Relaxed structures: R-3m NaErS2(10-14) on Fd-3m Si(100)

1 cell of NaErS2(10-14) on 2 of Si(100), with [1-210] along [011]; the film is strained by −1.9% and −3.4% in the plane and +1.7% along its normal. The learned potential PET-MAD placed the film on the substrate, for up to three pairs of terminations. DFT then relaxed up to 6 Å on each side of the interface, with the rest of the substrate held and the rest of the film rigid, and the same atoms of each slab alone.

The interface (7 Er, 4 H, 7 Na, 14 S and 34 Si atoms), relaxed in r2SCAN+rVV10:
66
Lattice="3.8403 0 0 0 7.6806 0 0 0 56" pbc="T T F"
H 1.923 1.66 6.878
H 1.923 5.5 6.878
H 1.915 3.691 8.027
H 1.915 7.531 8.027
Si 1.92 2.223 8.251
Si 1.92 6.063 8.251
Si 3.839 1.895 9.542
Si 3.839 5.736 9.542
Si 0 3.818 10.899
Si 0 7.658 10.899
Si 1.92 0.002 12.255
Si 1.92 3.842 12.255
Si 1.92 1.92 13.61
Si 1.92 5.76 13.61
Si 0 1.92 14.967
Si 0 5.76 14.967
Si 0 0 16.325
Si 0 3.84 16.325
Si 1.92 0 17.683
Si 1.92 3.84 17.683
Si 1.92 1.92 19.04
Si 1.92 5.76 19.04
Si 0 1.92 20.398
Si 0 5.76 20.398
Si 0 0 21.756
Si 0 3.84 21.756
Si 1.92 0 23.114
Si 1.92 3.84 23.114
Si 1.92 1.92 24.471
Si 1.92 5.76 24.471
Si 0.002 1.917 25.843
Si 0.003 5.763 25.833
Si 3.741 3.848 27.19
Si 0.056 7.673 27.217
Si 1.794 3.833 28.573
Si 1.993 7.675 28.604
Si 2.603 1.961 29.769
Si 2.64 5.702 29.754
Er 3.781 3.807 31.612
Na 3.761 0.023 31.919
S 1.8 1.959 31.9
S 1.79 5.723 31.948
S 3.817 3.796 34.439
Na 1.905 1.826 34.728
Er 1.902 5.608 34.661
S 3.819 7.493 34.797
S 1.899 5.577 37.367
Na 3.817 3.636 37.49
Er 3.818 7.476 37.489
S 1.897 1.697 37.614
S 3.819 7.436 40.205
Er 1.898 1.655 40.327
Na 1.897 5.496 40.328
S 3.817 3.557 40.452
S 1.899 1.615 43.042
Er 3.818 3.515 43.165
Na 3.817 7.356 43.166
S 1.897 5.417 43.29
S 3.819 3.509 45.922
Na 1.897 1.565 46.061
Er 1.898 5.373 46.052
S 3.818 7.28 46.091
Er 3.819 7.385 48.747
S 1.901 5.465 48.799
Na 3.821 3.428 48.909
S 1.9 1.465 49.091

The strained slab of R-3m NaErS2(10-14) alone (7 Er, 7 Na and 14 S atoms), relaxed in r2SCAN+rVV10:
28
Lattice="3.8403 0 0 0 7.6806 0 0 0 30.72" pbc="T T F"
S 1.969 1.935 6.67
Na 0.049 7.618 6.797
S 1.969 5.563 6.948
Er 0.049 3.671 7.017
Na 1.969 1.774 9.639
S 0.049 3.767 9.629
Er 1.969 5.651 9.671
S 0.049 7.49 9.8
S 1.97 5.594 12.398
Na 0.048 3.654 12.521
Er 0.049 7.494 12.52
S 1.968 1.715 12.646
S 0.049 7.454 15.236
Er 1.969 1.673 15.358
Na 1.968 5.513 15.359
S 0.048 3.574 15.484
S 1.97 1.633 18.074
Er 0.049 3.532 18.196
Na 0.048 7.373 18.197
S 1.968 5.434 18.321
S 0.049 3.526 20.953
Na 1.968 1.583 21.092
Er 1.969 5.391 21.083
S 0.048 7.297 21.122
S 1.972 5.482 23.83
Er 0.049 7.403 23.778
Na 0.051 3.445 23.941
S 1.971 1.482 24.122
